Relaxed point defects in Se4TeCd5 (I-4)

Each is one defect in a periodic cell, named by the atoms that it adds and removes. Nearby atoms may have rearranged, and its site needn't be the most stable one. Unless it was free, the lattice is the bulk crystal's, which may come from another functional.

One Se vacancy (Cd30Se23Te6), relaxed in r2SCAN+rVV10:
59
Lattice="4.8868 4.8868 9.2762 0 0 18.5524 4.8868 -14.6605 -9.2762" pbc="T T T"
Cd 4.502 -12.532 -5.023
Cd 4.914 -9.785 -1.588
Cd 2.872 -5.922 -1.432
Se 5.888 -11.71 -0.002
Se 3.974 -7.874 0.001
Se 1.886 -3.902 -0.024
Cd 3.796 -2.773 1.446
Cd 5.939 -6.925 1.522
Cd 7.76 -10.763 1.622
Se 7.063 -8.694 3.143
Te 4.849 -4.84 3.071
Se 2.893 -0.905 3.112
Cd 5.056 -9.711 4.594
Cd 0.986 -2.064 4.568
Cd 2.845 -5.908 4.746
Cd 6.932 -3.916 4.715
Cd 4.871 -0.035 4.676
Se 8.044 -5.951 5.987
Se 5.847 -11.729 6.141
Te 9.754 -9.763 6.169
Se 3.961 -7.858 6.166
Se 1.852 -3.948 6.233
Se 5.884 -1.97 6.194
Se 3.876 1.941 6.157
Cd 6.077 -6.929 7.475
Cd 3.857 -2.911 7.633
Cd 7.755 -10.918 7.799
Cd 2.046 0.968 7.813
Se 6.886 -8.813 9.205
Te 4.97 -4.967 9.207
Se 2.956 -1.034 9.287
Cd 4.682 -9.411 10.423
Cd 0.963 -2.042 10.709
Cd 8.816 -7.783 10.766
Cd 4.87 -0.009 10.828
Cd 2.893 -5.899 10.879
Cd 6.938 -3.881 10.896
Se 1.897 -3.948 12.347
Te 9.568 -9.918 12.419
Se 3.97 -7.858 12.366
Se 7.966 -5.837 12.366
Se 5.865 -1.943 12.362
Se 3.847 1.889 12.372
Cd 7.288 -11.239 13.652
Cd 6.062 -6.983 13.822
Cd 3.846 -2.892 13.799
Cd 1.925 0.931 13.955
Se 6.846 -9.039 15.294
Te 4.891 -4.96 15.402
Se 2.944 -1.005 15.453
Cd 8.746 -7.921 16.806
Cd 0.96 -1.964 16.935
Cd 6.886 -3.861 17.021
Cd 4.782 0.019 17.091
Se 7.816 -5.941 18.431
Se 5.862 -1.937 18.548
Te 0.106 0.105 18.69
Se 3.735 1.867 18.721
Cd 1.799 1.394 20.694
